Relaxed structures: I41/amd Sn(101) on Pm-3m HoMg(100)

7 cells of Sn(101) on 10 of HoMg(100), with [31-3] along [01-1]; the film is strained by +4.2% and +0.1% in the plane and −1.6% along its normal. The learned potential PET-MAD placed the film on the substrate, for up to three pairs of terminations. DFT then relaxed up to 6 Å on each side of the interface, with the rest of the substrate held and the rest of the film rigid, and the same atoms of each slab alone.

The interface (Ho40Mg40Sn70), relaxed in r2SCAN+rVV10:
150
Lattice="-7.5273 7.5273 0 -11.291 -7.5273 0 0 0 40.32" pbc="T T F"
Mg -9.409 -5.646 6.726
Mg -13.173 -1.882 6.726
Mg -9.409 -1.882 6.726
Mg -5.646 -1.882 6.726
Mg -13.173 1.882 6.726
Mg -9.409 1.882 6.726
Mg -5.646 1.882 6.726
Mg -1.882 1.882 6.726
Mg -9.409 5.645 6.726
Mg -5.646 5.645 6.726
Ho -11.293 -3.764 8.7
Ho -7.529 -3.764 8.7
Ho -15.057 0 8.7
Ho -11.293 0 8.7
Ho -7.529 0 8.7
Ho -3.766 0 8.7
Ho -0.002 0 8.7
Ho -11.293 3.763 8.7
Ho -7.529 3.763 8.7
Ho -3.766 3.763 8.7
Mg -9.408 -5.646 10.628
Mg -13.171 -1.882 10.628
Mg -9.408 -1.882 10.628
Mg -5.644 -1.882 10.628
Mg -13.171 1.881 10.628
Mg -9.408 1.881 10.628
Mg -5.644 1.881 10.628
Mg -1.881 1.881 10.628
Mg -9.408 5.645 10.628
Mg -5.644 5.645 10.628
Ho -11.291 -3.764 12.52
Ho -7.527 -3.764 12.52
Ho -15.055 0 12.52
Ho -11.291 0 12.52
Ho -7.527 0 12.52
Ho -3.764 0 12.52
Ho 0 0 12.52
Ho -11.291 3.764 12.52
Ho -7.527 3.764 12.52
Ho -3.764 3.764 12.52
Mg -9.409 -5.646 14.402
Mg -13.173 -1.882 14.402
Mg -9.409 -1.882 14.402
Mg -5.645 -1.882 14.402
Mg -13.173 1.882 14.402
Mg -9.409 1.882 14.402
Mg -5.645 1.882 14.402
Mg -1.882 1.882 14.402
Mg -9.409 5.646 14.402
Mg -5.645 5.646 14.402
Ho -15.087 -0.04 16.229
Ho -7.447 0.087 16.246
Ho -15.049 -3.767 16.275
Ho -7.543 -3.817 16.256
Ho -11.28 -3.736 16.302
Ho -11.309 -0.027 16.325
Ho -3.76 0.004 16.295
Ho -11.307 3.732 16.298
Ho -7.515 3.835 16.273
Ho -11.288 -7.499 16.368
Mg -5.734 -1.932 18.01
Mg -9.21 -1.838 17.996
Mg -9.34 1.897 18.035
Mg -13.179 -5.547 18.2
Mg -13.351 -1.84 18.239
Mg -13.366 1.769 18.2
Mg -5.662 2.08 18.195
Mg -9.394 5.637 18.215
Mg -9.27 -5.732 18.326
Mg -16.871 -1.901 18.427
Ho -3.951 0.026 19.824
Ho -11.096 -3.435 19.867
Ho -11.174 0.049 19.9
Ho -11.406 3.688 19.883
Ho -7.501 -0.053 19.976
Ho -7.76 3.591 20.259
Ho -7.32 -3.645 20.353
Ho -0.35 0.152 20.383
Ho -14.726 -3.963 20.606
Ho -14.772 -0.099 20.791
Sn -9.44 -5.543 21.286
Sn -5.819 5.568 21.386
Sn -9.93 5.606 21.595
Sn -9.251 -1.645 21.944
Sn -5.758 1.614 21.901
Sn -5.536 -1.676 22.035
Sn -9.344 1.562 22.043
Sn -12.605 1.913 22.025
Sn -12.387 -1.66 22.168
Sn -11.951 -4.709 22.548
Sn -2.763 0.894 22.624
Sn -15.043 -2.514 23.369
Sn -7.93 4.492 23.395
Sn -15.11 2.111 23.507
Sn -10.909 1.735 24.685
Sn -9.156 -2.35 24.841
Sn -6.292 2.249 24.79
Sn -4.87 -1.572 24.936
Sn -12.06 -1.103 25.114
Sn -8.01 7.086 25.119
Sn -10.463 -5.165 25.172
Sn -14.923 -0.154 25.273
Sn -3.653 1.156 25.427
Sn -13.209 -3.907 25.47
Sn -9.965 4.426 25.616
Sn -6.577 -3.768 25.717
Sn -8.336 0.367 25.69
Sn -5.707 5.187 25.714
Sn -14.938 -3.008 27.761
Sn -10.636 -1.933 27.761
Sn -6.335 -0.858 27.761
Sn -2.034 0.218 27.761
Sn -16.551 1.293 27.761
Sn -12.249 2.368 27.761
Sn -7.948 3.444 27.761
Sn -12.3 -4.46 28.36
Sn -7.998 -3.384 28.36
Sn -3.697 -2.309 28.36
Sn -13.913 -0.159 28.36
Sn -9.611 0.917 28.36
Sn -5.31 1.992 28.36
Sn -6.923 6.293 28.36
Sn -10.45 -5.441 30.665
Sn -16.364 -2.215 30.665
Sn -12.063 -1.14 30.665
Sn -7.761 -0.065 30.665
Sn -3.46 1.011 30.665
Sn -13.676 3.161 30.665
Sn -9.374 4.237 30.665
Sn -13.653 -3.696 31.035
Sn -9.352 -2.62 31.035
Sn -5.05 -1.545 31.035
Sn -0.749 -0.47 31.035
Sn -15.266 0.606 31.035
Sn -10.965 1.681 31.035
Sn -6.663 2.756 31.035
Sn -11.871 -4.663 33.324
Sn -7.569 -3.587 33.324
Sn -13.484 -0.361 33.324
Sn -9.182 0.714 33.324
Sn -4.881 1.789 33.324
Sn -10.795 5.015 33.324
Sn -6.494 6.091 33.324
Sn -9.256 -6.094 33.578
Sn -15.17 -2.868 33.578
Sn -10.869 -1.793 33.578
Sn -6.567 -0.718 33.578
Sn -2.266 0.358 33.578
Sn -12.482 2.509 33.578
Sn -8.18 3.584 33.578

The strained slab of I41/amd Sn(101) alone (Sn70), relaxed in r2SCAN+rVV10:
70
Lattice="-7.5273 7.5273 0 -11.291 -7.5273 0 0 0 25.6" pbc="T T F"
Sn -11.995 -4.531 7.335
Sn -7.696 -3.455 7.335
Sn -13.613 -0.228 7.332
Sn -9.309 0.846 7.334
Sn -5.007 1.923 7.334
Sn -10.921 5.147 7.335
Sn -6.622 6.223 7.336
Sn -9.377 -5.968 7.497
Sn -15.293 -2.74 7.502
Sn -10.993 -1.665 7.497
Sn -6.689 -0.589 7.5
Sn -2.388 0.486 7.498
Sn -12.605 2.636 7.502
Sn -8.302 3.711 7.5
Sn -13.553 -3.662 9.824
Sn -9.255 -2.584 9.822
Sn -4.951 -1.511 9.823
Sn -0.651 -0.434 9.823
Sn -15.168 0.64 9.823
Sn -10.865 1.716 9.824
Sn -6.565 2.792 9.823
Sn -10.793 -5.166 10.235
Sn -6.495 -4.09 10.238
Sn -16.71 -1.939 10.238
Sn -12.408 -0.864 10.234
Sn -8.106 0.211 10.236
Sn -3.805 1.286 10.235
Sn -9.718 4.513 10.236
Sn -14.873 -2.967 12.497
Sn -10.572 -1.892 12.497
Sn -6.27 -0.816 12.497
Sn -1.969 0.259 12.497
Sn -16.486 1.334 12.497
Sn -12.185 2.41 12.497
Sn -7.883 3.485 12.497
Sn -12.235 -4.418 13.097
Sn -7.934 -3.343 13.097
Sn -3.633 -2.268 13.097
Sn -13.848 -0.117 13.097
Sn -9.547 0.958 13.097
Sn -5.246 2.034 13.097
Sn -6.859 6.335 13.097
Sn -10.385 -5.4 15.402
Sn -16.299 -2.174 15.402
Sn -11.998 -1.099 15.402
Sn -7.697 -0.023 15.402
Sn -3.396 1.052 15.402
Sn -13.611 3.203 15.402
Sn -9.31 4.278 15.402
Sn -13.588 -3.654 15.772
Sn -9.287 -2.579 15.772
Sn -4.986 -1.504 15.772
Sn -0.684 -0.428 15.772
Sn -15.201 0.647 15.772
Sn -10.9 1.722 15.772
Sn -6.599 2.798 15.772
Sn -11.806 -4.622 18.061
Sn -7.505 -3.546 18.061
Sn -13.419 -0.32 18.061
Sn -9.118 0.755 18.061
Sn -4.816 1.831 18.061
Sn -10.731 5.057 18.061
Sn -6.429 6.132 18.061
Sn -9.191 -6.053 18.315
Sn -15.106 -2.827 18.315
Sn -10.804 -1.752 18.315
Sn -6.503 -0.676 18.315
Sn -2.202 0.399 18.315
Sn -12.417 2.55 18.315
Sn -8.116 3.625 18.315

The interface (Ho40Mg40Sn70), relaxed in r2SCAN+rVV10:
150
Lattice="-7.5273 7.5273 0 -11.291 -7.5273 0 0 0 40.32" pbc="T T F"
Ho -11.294 -3.761 6.895
Ho -7.53 -3.761 6.895
Ho -15.058 0.002 6.895
Ho -11.294 0.002 6.895
Ho -7.53 0.002 6.895
Ho -3.767 0.002 6.895
Ho -0.003 0.002 6.895
Ho -11.294 3.766 6.895
Ho -7.53 3.766 6.895
Ho -3.767 3.766 6.895
Mg -13.173 -5.642 8.751
Mg -9.41 -5.642 8.751
Mg -16.937 -1.879 8.751
Mg -13.173 -1.879 8.751
Mg -9.41 -1.879 8.751
Mg -5.646 -1.879 8.751
Mg -13.173 1.885 8.751
Mg -9.41 1.885 8.751
Mg -5.646 1.885 8.751
Mg -9.41 5.649 8.751
Ho -11.296 -3.762 10.667
Ho -7.533 -3.762 10.667
Ho -15.06 0.002 10.667
Ho -11.296 0.002 10.667
Ho -7.533 0.002 10.667
Ho -3.769 0.002 10.667
Ho -0.005 0.002 10.667
Ho -11.296 3.766 10.667
Ho -7.533 3.766 10.667
Ho -3.769 3.766 10.667
Mg -9.409 -5.646 12.586
Mg -13.173 -1.882 12.586
Mg -9.409 -1.882 12.586
Mg -5.645 -1.882 12.586
Mg -13.173 1.882 12.586
Mg -9.409 1.882 12.586
Mg -5.645 1.882 12.586
Mg -1.882 1.882 12.586
Mg -9.409 5.646 12.586
Mg -5.645 5.646 12.586
Ho -11.291 -3.764 14.468
Ho -7.527 -3.764 14.468
Ho -15.055 0 14.468
Ho -11.291 0 14.468
Ho -7.527 0 14.468
Ho -3.764 0 14.468
Ho 0 0 14.468
Ho -11.291 3.764 14.468
Ho -7.527 3.764 14.468
Ho -3.764 3.764 14.468
Mg -9.392 5.69 16.149
Mg -9.273 -5.72 16.329
Mg -5.673 1.785 16.318
Mg -1.973 1.865 16.25
Mg -16.755 -1.838 16.397
Mg -5.784 -1.776 16.416
Mg -9.42 1.741 16.441
Mg -13.161 1.818 16.447
Mg -13.263 -1.846 16.467
Mg -9.352 -1.726 16.498
Ho -11.321 -3.889 17.911
Ho -18.803 -0.006 17.981
Ho -11.228 3.917 17.988
Ho -7.553 3.85 17.953
Ho -3.646 -0.101 18.112
Ho -7.566 -3.762 18.255
Ho -3.918 3.505 18.42
Ho -11.302 -0.02 18.629
Ho -14.94 0.069 18.573
Ho -7.477 0.252 18.815
Mg -5.745 5.689 20.02
Mg -5.561 -2.016 20.125
Mg -1.793 1.698 20.117
Mg -9.595 2.493 20.117
Mg -9.79 -5.489 20.177
Mg -9.667 -2.342 20.204
Mg -12.84 2.397 20.151
Mg -12.921 -2.653 20.255
Mg -8.97 5.665 20.268
Sn -4.798 0.928 20.763
Mg -6.739 2.964 20.936
Sn -13.46 -0.124 21.413
Sn -7.632 -3.907 21.61
Sn -9.543 0.16 21.66
Sn -3.954 3.747 21.754
Sn -11.101 4.425 21.949
Sn -16.277 0.272 22.128
Sn -11.702 -4.961 22.531
Sn -6.954 -0.971 22.508
Sn -2.485 -0.09 22.477
Sn -6.786 5.403 22.684
Sn -11.426 -1.854 22.782
Sn -8.754 2.852 23.047
Sn -12.795 2.216 23.116
Sn -9.197 -3.239 24.462
Sn -13.97 -4.058 24.556
Sn -5.045 -2.111 24.871
Sn -15.305 0.036 24.933
Sn -8.28 6.692 24.958
Sn -10.837 1.064 25.07
Sn -6.525 2.073 25.096
Sn -3.843 0.694 25.156
Sn -8.261 -0.463 25.335
Sn -12.702 -1.372 25.434
Sn -5.613 5.004 25.438
Sn -11.066 -5.501 25.478
Sn -14.323 2.9 25.512
Sn -9.893 4.092 25.488
Sn -15.054 -3.497 27.598
Sn -10.753 -2.421 27.598
Sn -6.451 -1.346 27.598
Sn -2.15 -0.271 27.598
Sn -16.667 0.805 27.598
Sn -12.366 1.88 27.598
Sn -8.064 2.955 27.598
Sn -12.416 -4.948 28.197
Sn -8.115 -3.873 28.197
Sn -14.029 -0.647 28.197
Sn -9.728 0.429 28.197
Sn -5.426 1.504 28.197
Sn -11.341 4.73 28.197
Sn -7.039 5.805 28.197
Sn -10.566 -5.93 30.502
Sn -12.179 -1.628 30.502
Sn -7.878 -0.553 30.502
Sn -3.576 0.522 30.502
Sn -13.792 2.673 30.502
Sn -9.491 3.748 30.502
Sn -5.189 4.824 30.502
Sn -13.769 -4.184 30.872
Sn -9.468 -3.109 30.872
Sn -5.167 -2.033 30.872
Sn -15.382 0.117 30.872
Sn -11.081 1.193 30.872
Sn -6.78 2.268 30.872
Sn -8.393 6.569 30.872
Sn -11.987 -5.151 33.161
Sn -7.686 -4.076 33.161
Sn -13.6 -0.85 33.161
Sn -9.299 0.226 33.161
Sn -4.997 1.301 33.161
Sn -10.912 4.527 33.161
Sn -6.61 5.602 33.161
Sn -15.287 -3.356 33.415
Sn -10.985 -2.281 33.415
Sn -6.684 -1.206 33.415
Sn -2.383 -0.13 33.415
Sn -16.9 0.945 33.415
Sn -12.598 2.02 33.415
Sn -8.297 3.096 33.415
